Relaxed structures from a DFT study of the bcc Mo(110) / 29 O atoms per nm² / hcp Ru(0001) junction

They can include metastable forms and reference structures, such as a clean host or a free molecule. Learned potentials proposed many of the starting structures, and made any amorphous part.

The stack (Mo82O28Ru76), relaxed in r2SCAN under constraints:
186
Lattice="8.1495 0 0 1.4341 11.8579 0 0 0 39" pbc="T T F"
Mo 1.506 0.423 6.5
Mo 4.519 1.27 6.5
Mo 7.532 2.117 6.5
Mo 2.396 2.964 6.5
Mo 5.409 3.811 6.5
Mo 8.422 4.658 6.5
Mo 3.285 5.505 6.5
Mo 6.298 6.352 6.5
Mo 1.162 7.199 6.5
Mo 4.175 8.046 6.5
Mo 7.188 8.893 6.5
Mo 2.051 9.74 6.5
Mo 5.064 10.587 6.5
Mo 8.077 11.434 6.5
Mo 0 0 8.745
Mo 3.013 0.847 8.745
Mo 6.026 1.694 8.745
Mo 0.889 2.541 8.745
Mo 3.902 3.388 8.745
Mo 6.915 4.235 8.745
Mo 1.779 5.082 8.745
Mo 4.792 5.929 8.745
Mo 7.805 6.776 8.745
Mo 2.668 7.623 8.745
Mo 5.681 8.47 8.745
Mo 8.694 9.317 8.745
Mo 3.558 10.164 8.745
Mo 6.571 11.011 8.745
Mo 1.496 0.44 10.981
Mo 4.52 1.264 11.026
Mo 7.541 2.097 11
Mo 2.417 2.929 10.969
Mo 5.422 3.793 10.979
Mo 8.442 4.656 10.988
Mo 3.314 5.503 10.993
Mo 6.288 6.35 11.011
Mo 1.168 7.201 10.984
Mo 4.155 8.055 10.994
Mo 7.168 8.886 10.995
Mo 2.038 9.742 10.982
Mo 5.051 10.613 10.973
Mo 8.059 11.451 10.991
Mo 1.823 4.982 13.1
Mo 3.887 3.4 13.241
Mo 6.906 4.192 13.206
Mo 5.632 8.54 13.189
Mo 8.701 9.332 13.207
Mo 3.537 10.233 13.187
Mo 3.023 0.843 13.314
Mo 0.852 2.54 13.271
Mo 4.921 5.847 13.285
Mo 7.828 6.791 13.3
Mo 2.613 7.6 13.306
Mo 6.577 10.971 13.267
Mo 1.449 11.842 13.284
Mo 6.006 1.684 13.355
O 1.398 6.393 14.452
O 6.123 7.109 14.477
O 3.895 8.776 14.597
Mo 1.476 0.347 15.438
Mo 2.327 3.083 15.436
Mo 8.383 4.987 15.376
Mo 7.347 8.53 15.439
Mo 1.981 9.35 15.439
Mo 8.072 11.237 15.446
Mo 4.451 1.269 15.51
Mo 7.556 2.257 15.525
Mo 5.453 3.991 15.526
Mo 5.144 10.366 15.513
O 4.025 2.928 16.45
O 7.902 0.657 16.514
O 7.19 3.914 16.516
O 5.215 5.798 16.529
O 2.252 7.625 16.517
O 3.351 10.582 16.465
O 1.936 4.72 16.557
O 8.539 9.654 16.624
O 6.314 11.565 16.571
O 7.849 6.717 16.659
O 5.692 8.751 16.686
Mo 1.59 6.313 17.52
Mo 5.933 7.078 17.547
O 2.996 5.558 18.934
O 8.561 5.504 19.03
O 4.548 7.769 18.97
O 3.068 0.697 19.128
O 1.715 3.09 19.122
O 4.453 3.093 19.115
O 7.158 3.084 19.131
O 5.851 5.548 19.055
O 1.666 7.793 19.06
O 7.164 7.803 19.059
O 5.896 10.187 19.144
O 0.313 0.663 19.184
O 5.815 0.662 19.164
O 3.051 10.149 19.162
Mo 4.431 4.686 20.3
Mo 7.173 4.667 20.347
Mo 4.495 9.406 20.332
Mo 0.368 2.288 20.378
Mo 3.083 2.285 20.366
Mo 5.791 2.283 20.365
Mo 1.744 4.665 20.368
Mo 8.498 7.045 20.433
Mo 3.11 7.052 20.35
Mo 1.711 9.402 20.397
Ru 7.212 9.409 20.428
Mo 5.844 11.742 20.373
Mo 8.575 11.735 20.41
Mo 3.142 11.752 20.392
Mo 5.819 7.048 20.477
Ru 0.34 0.713 22.547
Ru 5.785 0.707 22.548
Ru 1.723 3.096 22.538
Ru 4.435 3.109 22.515
Ru 7.151 3.093 22.525
Ru 5.8 5.439 22.534
Ru 8.524 5.445 22.543
Ru 3.099 5.461 22.52
Ru 4.452 7.831 22.549
Ru 3.117 10.183 22.531
Ru 5.841 10.191 22.538
Ru 8.544 10.19 22.55
Ru 3.064 0.714 22.552
Ru 1.756 7.83 22.553
Ru 7.183 7.847 22.57
Ru 0.355 2.295 24.717
Ru 3.077 2.299 24.712
Ru 5.788 2.298 24.718
Ru 1.733 4.668 24.725
Ru 4.442 4.668 24.724
Ru 7.162 4.667 24.726
Ru 3.102 7.03 24.736
Ru 5.821 7.033 24.726
Ru 8.531 7.033 24.715
Ru 1.754 9.414 24.725
Ru 4.481 9.41 24.715
Ru 3.133 11.777 24.705
Ru 5.849 11.769 24.696
Ru 8.569 11.771 24.721
Ru 7.192 9.41 24.766
Ru 0.344 0.716 26.822
Ru 3.06 0.715 26.817
Ru 5.773 0.72 26.824
Ru 1.716 3.086 26.822
Ru 4.431 3.086 26.823
Ru 7.148 3.086 26.82
Ru 3.089 5.458 26.834
Ru 5.806 5.457 26.83
Ru 8.52 5.459 26.83
Ru 1.747 7.83 26.834
Ru 4.458 7.831 26.83
Ru 7.178 7.828 26.836
Ru 3.121 10.205 26.821
Ru 5.832 10.205 26.832
Ru 8.554 10.204 26.833
Ru 0.355 2.295 28.94
Ru 3.072 2.295 28.94
Ru 5.788 2.295 28.94
Ru 1.729 4.667 28.94
Ru 4.445 4.667 28.94
Ru 7.162 4.667 28.94
Ru 3.102 7.039 28.94
Ru 5.819 7.039 28.94
Ru 8.535 7.039 28.94
Ru 1.759 9.41 28.94
Ru 4.476 9.41 28.94
Ru 7.192 9.41 28.94
Ru 3.132 11.782 28.94
Ru 5.849 11.782 28.94
Ru 8.565 11.782 28.94
Ru 0.343 0.717 31.062
Ru 3.059 0.717 31.062
Ru 5.776 0.717 31.062
Ru 1.716 3.089 31.062
Ru 4.433 3.089 31.062
Ru 7.149 3.089 31.062
Ru 3.09 5.461 31.062
Ru 5.806 5.461 31.062
Ru 8.523 5.461 31.062
Ru 1.747 7.832 31.062
Ru 4.463 7.832 31.062
Ru 7.18 7.832 31.062
Ru 3.12 10.204 31.062
Ru 5.836 10.204 31.062
Ru 8.553 10.204 31.062

The stack (Mo82O28Ru76), relaxed in r2SCAN under constraints:
186
Lattice="8.1495 0 0 1.4341 11.8579 0 0 0 39" pbc="T T F"
Mo 1.506 0.423 6.5
Mo 4.519 1.27 6.5
Mo 7.532 2.117 6.5
Mo 2.396 2.964 6.5
Mo 5.409 3.811 6.5
Mo 8.422 4.658 6.5
Mo 3.285 5.505 6.5
Mo 6.298 6.352 6.5
Mo 1.162 7.199 6.5
Mo 4.175 8.046 6.5
Mo 7.188 8.893 6.5
Mo 2.051 9.74 6.5
Mo 5.064 10.587 6.5
Mo 8.077 11.434 6.5
Mo 0 0 8.745
Mo 3.013 0.847 8.745
Mo 6.026 1.694 8.745
Mo 0.889 2.541 8.745
Mo 3.902 3.388 8.745
Mo 6.915 4.235 8.745
Mo 1.779 5.082 8.745
Mo 4.792 5.929 8.745
Mo 7.805 6.776 8.745
Mo 2.668 7.623 8.745
Mo 5.681 8.47 8.745
Mo 8.694 9.317 8.745
Mo 3.558 10.164 8.745
Mo 6.571 11.011 8.745
Mo 1.495 0.447 11.01
Mo 4.525 1.244 11.004
Mo 7.54 2.102 10.989
Mo 2.409 2.954 11.002
Mo 5.42 3.808 10.976
Mo 8.452 4.655 10.994
Mo 3.309 5.497 10.999
Mo 6.296 6.354 10.991
Mo 1.168 7.183 10.983
Mo 4.152 8.036 10.996
Mo 7.163 8.894 10.994
Mo 2.035 9.729 10.987
Mo 5.043 10.613 10.974
Mo 8.073 11.437 10.988
Mo 3.918 3.322 13.172
Mo 6.9 4.193 13.194
Mo 7.823 6.687 13.248
Mo 5.653 8.537 13.171
Mo 8.708 9.265 13.214
Mo 3.541 10.225 13.179
Mo 6.011 1.684 13.29
Mo 0.865 2.575 13.284
Mo 1.811 5.13 13.256
Mo 4.883 5.876 13.294
Mo 2.643 7.636 13.266
Mo 6.606 10.984 13.261
Mo 1.447 11.833 13.305
Mo 3.014 0.828 13.362
O 6.15 7.114 14.461
O 3.534 4.754 14.6
O 3.871 8.766 14.604
Mo 7.505 2.217 15.431
Mo 5.485 4.127 15.411
Mo 7.358 8.527 15.388
Mo 1.958 9.345 15.418
Mo 8.068 11.269 15.429
Mo 1.477 0.332 15.523
Mo 4.537 1.322 15.523
Mo 2.297 3.115 15.46
Mo 8.258 5.121 15.495
Mo 5.194 10.344 15.473
O 4.088 2.936 16.427
O 3.366 10.59 16.429
O 1.083 1.954 16.5
O 7.091 3.831 16.524
O 5.157 5.866 16.531
O 2.168 7.561 16.456
O 6.345 11.569 16.525
O 1.727 4.692 16.618
O 8.508 9.673 16.587
O 7.685 6.766 16.7
O 5.688 8.767 16.669
Mo 1.439 6.334 17.523
Mo 5.756 7.127 17.612
O 2.829 5.598 18.956
O 8.388 5.553 19.049
O 4.372 7.82 18.969
O 2.887 0.745 19.138
O 4.266 3.142 19.138
O 5.668 5.592 19.089
O 1.492 7.849 19.062
O 6.994 7.849 19.083
O 0.12 0.706 19.168
O 5.629 0.711 19.173
O 1.536 3.144 19.153
O 6.973 3.136 19.151
O 2.87 10.197 19.163
O 5.714 10.233 19.154
Mo 4.25 4.731 20.327
Mo 4.311 9.455 20.343
Mo 2.9 2.329 20.385
Mo 5.608 2.33 20.38
Mo 8.334 2.33 20.384
Mo 1.565 4.714 20.39
Mo 6.997 4.713 20.369
Mo 2.93 7.103 20.361
Mo 8.327 7.095 20.446
Mo 1.53 9.45 20.405
Ru 7.03 9.459 20.445
Mo 2.955 11.8 20.391
Mo 5.661 11.788 20.385
Mo 8.391 11.783 20.417
Mo 5.642 7.098 20.503
Ru 6.97 3.137 22.538
Ru 4.252 3.154 22.533
Ru 2.917 5.511 22.539
Ru 2.935 10.231 22.541
Ru 0.157 0.758 22.557
Ru 2.879 0.757 22.564
Ru 5.602 0.753 22.562
Ru 1.538 3.14 22.552
Ru 5.619 5.487 22.552
Ru 8.343 5.494 22.561
Ru 1.575 7.877 22.567
Ru 4.269 7.879 22.565
Ru 7.004 7.892 22.586
Ru 5.657 10.237 22.554
Ru 8.363 10.238 22.562
Ru 2.892 2.342 24.725
Ru 5.603 2.341 24.732
Ru 8.32 2.338 24.731
Ru 1.55 4.711 24.741
Ru 4.258 4.712 24.74
Ru 6.978 4.711 24.743
Ru 5.637 7.078 24.742
Ru 8.348 7.077 24.731
Ru 1.571 9.459 24.738
Ru 4.297 9.455 24.729
Ru 2.948 11.821 24.719
Ru 5.664 11.814 24.711
Ru 8.385 11.815 24.734
Ru 2.919 7.075 24.752
Ru 7.008 9.454 24.78
Ru 0.158 0.758 26.837
Ru 2.874 0.757 26.831
Ru 5.587 0.762 26.839
Ru 1.531 3.128 26.837
Ru 4.246 3.128 26.838
Ru 6.963 3.128 26.835
Ru 2.903 5.5 26.849
Ru 5.621 5.5 26.845
Ru 8.334 5.501 26.845
Ru 1.561 7.873 26.849
Ru 4.273 7.874 26.846
Ru 2.935 10.247 26.835
Ru 5.646 10.247 26.847
Ru 8.369 10.246 26.847
Ru 6.993 7.871 26.852
Ru 2.885 2.336 28.955
Ru 5.601 2.336 28.955
Ru 8.318 2.336 28.955
Ru 1.542 4.708 28.955
Ru 4.258 4.708 28.955
Ru 6.975 4.708 28.955
Ru 2.915 7.079 28.955
Ru 5.632 7.079 28.955
Ru 8.348 7.079 28.955
Ru 1.572 9.451 28.955
Ru 4.289 9.451 28.955
Ru 7.005 9.451 28.955
Ru 2.946 11.822 28.955
Ru 5.662 11.822 28.955
Ru 8.379 11.822 28.955
Ru 0.156 0.758 31.077
Ru 2.872 0.758 31.077
Ru 5.589 0.758 31.077
Ru 1.529 3.13 31.077
Ru 4.246 3.13 31.077
Ru 6.962 3.13 31.077
Ru 2.903 5.501 31.077
Ru 5.619 5.501 31.077
Ru 8.336 5.501 31.077
Ru 1.56 7.873 31.077
Ru 4.276 7.873 31.077
Ru 6.993 7.873 31.077
Ru 2.933 10.244 31.077
Ru 5.65 10.244 31.077
Ru 8.366 10.244 31.077

The stack (Mo82O28Ru76), relaxed in r2SCAN under constraints:
186
Lattice="8.1495 0 0 1.4341 11.8579 0 0 0 39" pbc="T T F"
Mo 1.506 0.423 6.5
Mo 4.519 1.27 6.5
Mo 7.532 2.117 6.5
Mo 2.396 2.964 6.5
Mo 5.409 3.811 6.5
Mo 8.422 4.658 6.5
Mo 3.285 5.505 6.5
Mo 6.298 6.352 6.5
Mo 1.162 7.199 6.5
Mo 4.175 8.046 6.5
Mo 7.188 8.893 6.5
Mo 2.051 9.74 6.5
Mo 5.064 10.587 6.5
Mo 8.077 11.434 6.5
Mo 0 0 8.745
Mo 3.013 0.847 8.745
Mo 6.026 1.694 8.745
Mo 0.889 2.541 8.745
Mo 3.902 3.388 8.745
Mo 6.915 4.235 8.745
Mo 1.779 5.082 8.745
Mo 4.792 5.929 8.745
Mo 7.805 6.776 8.745
Mo 2.668 7.623 8.745
Mo 5.681 8.47 8.745
Mo 8.694 9.317 8.745
Mo 3.558 10.164 8.745
Mo 6.571 11.011 8.745
Mo 1.496 0.445 10.976
Mo 4.522 1.259 11.014
Mo 7.55 2.096 11.001
Mo 2.405 2.955 10.998
Mo 5.43 3.798 10.989
Mo 8.447 4.643 10.969
Mo 3.317 5.487 10.997
Mo 6.3 6.344 11.007
Mo 1.165 7.177 10.982
Mo 4.164 8.04 10.995
Mo 7.174 8.876 10.993
Mo 2.028 9.754 10.96
Mo 5.054 10.604 10.967
Mo 8.066 11.442 10.995
Mo 3.922 3.323 13.23
Mo 6.937 4.16 13.168
Mo 1.842 5.099 13.241
Mo 2.681 7.657 13.212
Mo 5.666 8.516 13.189
Mo 8.722 9.248 13.206
Mo 3.554 10.243 13.169
Mo 3.039 0.816 13.293
Mo 0.889 2.559 13.285
Mo 4.857 5.792 13.347
Mo 7.799 6.66 13.263
Mo 6.596 10.947 13.259
Mo 1.462 11.824 13.272
Mo 6.039 1.666 13.361
O 3.139 6.157 14.409
O 6.171 7.087 14.479
O 3.921 8.799 14.574
Mo 1.501 0.331 15.423
Mo 2.393 3.008 15.428
Mo 7.402 8.495 15.429
Mo 1.998 9.307 15.438
Mo 8.098 11.208 15.441
Mo 4.477 1.203 15.49
Mo 7.565 2.266 15.52
Mo 5.386 4.012 15.508
Mo 5.174 10.338 15.507
Mo 8.531 4.997 15.557
O 7.148 3.971 16.431
O 3.364 10.569 16.443
O 7.92 0.657 16.475
O 4.096 2.865 16.451
O 2.063 4.699 16.525
O 5.211 5.793 16.519
O 2.245 7.616 16.472
O 8.562 9.628 16.63
O 6.352 11.513 16.579
O 7.849 6.703 16.681
O 5.727 8.733 16.663
Mo 1.626 6.302 17.506
Mo 5.948 7.067 17.543
O 3.029 5.552 18.931
O 5.875 5.546 19.044
O 8.593 5.501 19.021
O 4.571 7.769 18.958
O 3.093 0.697 19.113
O 5.84 0.662 19.148
O 1.741 3.091 19.105
O 4.478 3.094 19.103
O 7.185 3.086 19.107
O 1.687 7.802 19.051
O 7.184 7.804 19.055
O 3.077 10.15 19.149
O 5.918 10.186 19.133
O 0.338 0.662 19.167
Mo 5.818 2.284 20.348
Mo 4.458 4.685 20.292
Mo 7.2 4.665 20.334
Mo 3.132 7.053 20.338
Mo 4.518 9.405 20.321
Mo 0.393 2.288 20.361
Mo 3.108 2.285 20.351
Mo 1.771 4.664 20.359
Mo 8.522 7.045 20.421
Mo 1.735 9.404 20.385
Ru 7.236 9.409 20.416
Mo 5.869 11.742 20.36
Mo 8.6 11.736 20.396
Mo 3.167 11.753 20.378
Mo 5.843 7.047 20.467
Ru 0.365 0.714 22.534
Ru 3.089 0.714 22.539
Ru 5.81 0.708 22.535
Ru 1.748 3.094 22.526
Ru 4.46 3.108 22.502
Ru 7.177 3.092 22.511
Ru 5.825 5.439 22.523
Ru 8.549 5.445 22.531
Ru 3.124 5.462 22.509
Ru 1.78 7.831 22.54
Ru 4.477 7.832 22.539
Ru 3.142 10.183 22.519
Ru 5.865 10.191 22.526
Ru 8.568 10.191 22.538
Ru 7.208 7.847 22.558
Ru 0.38 2.296 24.705
Ru 3.102 2.3 24.699
Ru 5.813 2.298 24.706
Ru 1.759 4.668 24.713
Ru 4.467 4.669 24.712
Ru 7.187 4.668 24.714
Ru 3.127 7.031 24.724
Ru 5.845 7.034 24.714
Ru 8.556 7.033 24.703
Ru 1.779 9.415 24.713
Ru 4.506 9.411 24.704
Ru 3.158 11.778 24.693
Ru 5.874 11.77 24.684
Ru 8.594 11.772 24.708
Ru 7.217 9.411 24.754
Ru 0.369 0.717 26.81
Ru 3.085 0.716 26.805
Ru 5.798 0.721 26.813
Ru 1.741 3.087 26.81
Ru 4.456 3.087 26.812
Ru 7.173 3.087 26.809
Ru 3.114 5.459 26.822
Ru 5.831 5.458 26.818
Ru 8.544 5.46 26.818
Ru 1.771 7.831 26.822
Ru 4.483 7.832 26.819
Ru 7.203 7.829 26.825
Ru 3.145 10.206 26.809
Ru 5.857 10.206 26.82
Ru 8.579 10.205 26.821
Ru 0.38 2.296 28.929
Ru 3.097 2.296 28.929
Ru 5.813 2.296 28.929
Ru 1.753 4.668 28.929
Ru 4.47 4.668 28.929
Ru 7.186 4.668 28.929
Ru 3.127 7.039 28.929
Ru 5.843 7.039 28.929
Ru 8.56 7.039 28.929
Ru 1.784 9.411 28.929
Ru 4.5 9.411 28.929
Ru 7.217 9.411 28.929
Ru 3.157 11.783 28.929
Ru 5.874 11.783 28.929
Ru 8.59 11.783 28.929
Ru 0.368 0.718 31.05
Ru 3.084 0.718 31.05
Ru 5.801 0.718 31.05
Ru 1.741 3.09 31.05
Ru 4.457 3.09 31.05
Ru 7.174 3.09 31.05
Ru 3.114 5.461 31.05
Ru 5.831 5.461 31.05
Ru 8.547 5.461 31.05
Ru 1.771 7.833 31.05
Ru 4.488 7.833 31.05
Ru 7.204 7.833 31.05
Ru 3.145 10.204 31.05
Ru 5.861 10.204 31.05
Ru 8.578 10.204 31.05

The stack (Mo82O28Ru76), relaxed in r2SCAN under constraints:
186
Lattice="8.1495 0 0 1.4341 11.8579 0 0 0 39" pbc="T T F"
Mo 1.506 0.423 6.5
Mo 4.519 1.27 6.5
Mo 7.532 2.117 6.5
Mo 2.396 2.964 6.5
Mo 5.409 3.811 6.5
Mo 8.422 4.658 6.5
Mo 3.285 5.505 6.5
Mo 6.298 6.352 6.5
Mo 1.162 7.199 6.5
Mo 4.175 8.046 6.5
Mo 7.188 8.893 6.5
Mo 2.051 9.74 6.5
Mo 5.064 10.587 6.5
Mo 8.077 11.434 6.5
Mo 0 0 8.745
Mo 3.013 0.847 8.745
Mo 6.026 1.694 8.745
Mo 0.889 2.541 8.745
Mo 3.902 3.388 8.745
Mo 6.915 4.235 8.745
Mo 1.779 5.082 8.745
Mo 4.792 5.929 8.745
Mo 7.805 6.776 8.745
Mo 2.668 7.623 8.745
Mo 5.681 8.47 8.745
Mo 8.694 9.317 8.745
Mo 3.558 10.164 8.745
Mo 6.571 11.011 8.745
Mo 1.494 0.444 10.988
Mo 4.515 1.271 11.022
Mo 7.532 2.104 11.014
Mo 2.404 2.946 11.023
Mo 5.414 3.797 10.991
Mo 8.447 4.632 10.977
Mo 3.307 5.489 10.994
Mo 6.319 6.34 10.978
Mo 1.174 7.174 10.975
Mo 4.174 8.042 10.974
Mo 7.185 8.889 10.98
Mo 2.04 9.733 10.967
Mo 5.059 10.62 10.969
Mo 8.066 11.447 10.984
Mo 5.671 8.528 13.148
Mo 6.934 4.164 13.182
Mo 4.873 5.85 13.245
Mo 7.802 6.686 13.229
Mo 2.708 7.536 13.237
Mo 8.723 9.234 13.203
Mo 3.553 10.219 13.169
Mo 9.572 11.815 13.228
Mo 3.022 0.82 13.335
Mo 6.013 1.685 13.342
Mo 0.871 2.519 13.343
Mo 3.87 3.406 13.295
Mo 1.775 5.084 13.254
Mo 6.588 10.971 13.265
O 6.144 7.076 14.418
O 3.956 8.752 14.533
Mo 1.433 0.159 15.427
Mo 7.41 8.444 15.378
Mo 2.023 9.292 15.392
Mo 8.084 11.21 15.441
Mo 7.486 2.218 15.508
Mo 5.326 4.023 15.46
Mo 8.507 4.838 15.52
Mo 5.244 10.23 15.524
Mo 4.463 1.196 15.602
Mo 2.394 3.03 15.602
Mo 3.134 6.155 15.574
O 2.519 7.611 16.423
O 7.904 0.64 16.506
O 7.04 3.889 16.451
O 2.087 4.775 16.495
O 4.99 5.819 16.47
O 7.67 6.507 16.483
O 3.455 10.435 16.457
O 2.548 1.329 16.557
O 4.228 2.919 16.563
O 8.592 9.562 16.57
O 6.355 11.441 16.618
O 5.79 8.599 16.716
Mo 6.145 6.955 17.544
O 6.128 5.375 18.986
O 4.808 7.598 19.031
O 7.428 7.627 19.021
O 2.029 2.895 19.124
O 4.766 2.885 19.136
O 7.468 2.876 19.11
O 0.687 5.279 19.117
O 3.396 5.284 19.114
O 0.626 0.465 19.181
O 3.385 0.503 19.158
O 6.12 0.453 19.156
O 2 7.692 19.171
O 3.376 9.972 19.193
O 6.189 9.99 19.159
Mo 4.764 4.477 20.338
Mo 7.468 4.465 20.334
Mo 0.675 2.099 20.367
Mo 3.394 2.098 20.376
Mo 6.107 2.074 20.368
Mo 2.042 4.483 20.359
Mo 8.801 6.845 20.369
Mo 3.392 6.855 20.356
Mo 2.027 9.23 20.427
Mo 4.797 9.217 20.369
Ru 7.512 9.207 20.428
Mo 6.157 11.545 20.386
Mo 8.884 11.546 20.407
Mo 3.453 11.576 20.412
Mo 6.122 6.839 20.461
Ru 4.748 2.904 22.544
Ru 7.462 2.895 22.539
Ru 0.674 5.258 22.53
Ru 3.408 5.263 22.528
Ru 2.057 7.631 22.55
Ru 6.156 9.994 22.548
Ru 0.648 0.521 22.558
Ru 3.375 0.521 22.566
Ru 6.097 0.511 22.562
Ru 2.029 2.894 22.553
Ru 6.115 5.253 22.565
Ru 4.768 7.634 22.559
Ru 7.494 7.649 22.561
Ru 3.429 9.992 22.555
Ru 8.846 9.998 22.565
Ru 0.664 2.098 24.72
Ru 3.384 2.103 24.719
Ru 6.099 2.099 24.724
Ru 2.039 4.47 24.719
Ru 4.753 4.47 24.724
Ru 7.472 4.468 24.725
Ru 3.41 6.832 24.733
Ru 6.131 6.84 24.732
Ru 8.837 6.836 24.71
Ru 2.062 9.215 24.723
Ru 4.792 9.21 24.726
Ru 3.441 11.581 24.714
Ru 6.159 11.569 24.708
Ru 8.878 11.573 24.727
Ru 7.501 9.207 24.777
Ru 0.652 0.517 26.829
Ru 3.368 0.516 26.824
Ru 6.082 0.52 26.831
Ru 2.025 2.888 26.827
Ru 4.74 2.887 26.831
Ru 7.457 2.887 26.827
Ru 0.68 5.259 26.829
Ru 3.396 5.258 26.834
Ru 6.115 5.258 26.835
Ru 2.054 7.629 26.835
Ru 4.764 7.629 26.838
Ru 7.487 7.626 26.842
Ru 3.428 10.003 26.828
Ru 6.14 10.003 26.84
Ru 8.863 10.003 26.84
Ru 0.663 2.093 28.946
Ru 3.379 2.093 28.946
Ru 6.096 2.093 28.946
Ru 2.036 4.465 28.946
Ru 4.753 4.465 28.946
Ru 7.469 4.465 28.946
Ru 3.41 6.836 28.946
Ru 6.126 6.836 28.946
Ru 8.843 6.836 28.946
Ru 2.067 9.208 28.946
Ru 4.783 9.208 28.946
Ru 7.5 9.208 28.946
Ru 3.44 11.579 28.946
Ru 6.156 11.579 28.946
Ru 8.873 11.579 28.946
Ru 0.65 0.515 31.068
Ru 3.367 0.515 31.068
Ru 6.083 0.515 31.068
Ru 2.024 2.886 31.068
Ru 4.74 2.886 31.068
Ru 7.457 2.886 31.068
Ru 0.681 5.258 31.068
Ru 3.397 5.258 31.068
Ru 6.114 5.258 31.068
Ru 2.054 7.63 31.068
Ru 4.771 7.63 31.068
Ru 7.487 7.63 31.068
Ru 3.427 10.001 31.068
Ru 6.144 10.001 31.068
Ru 8.861 10.001 31.068
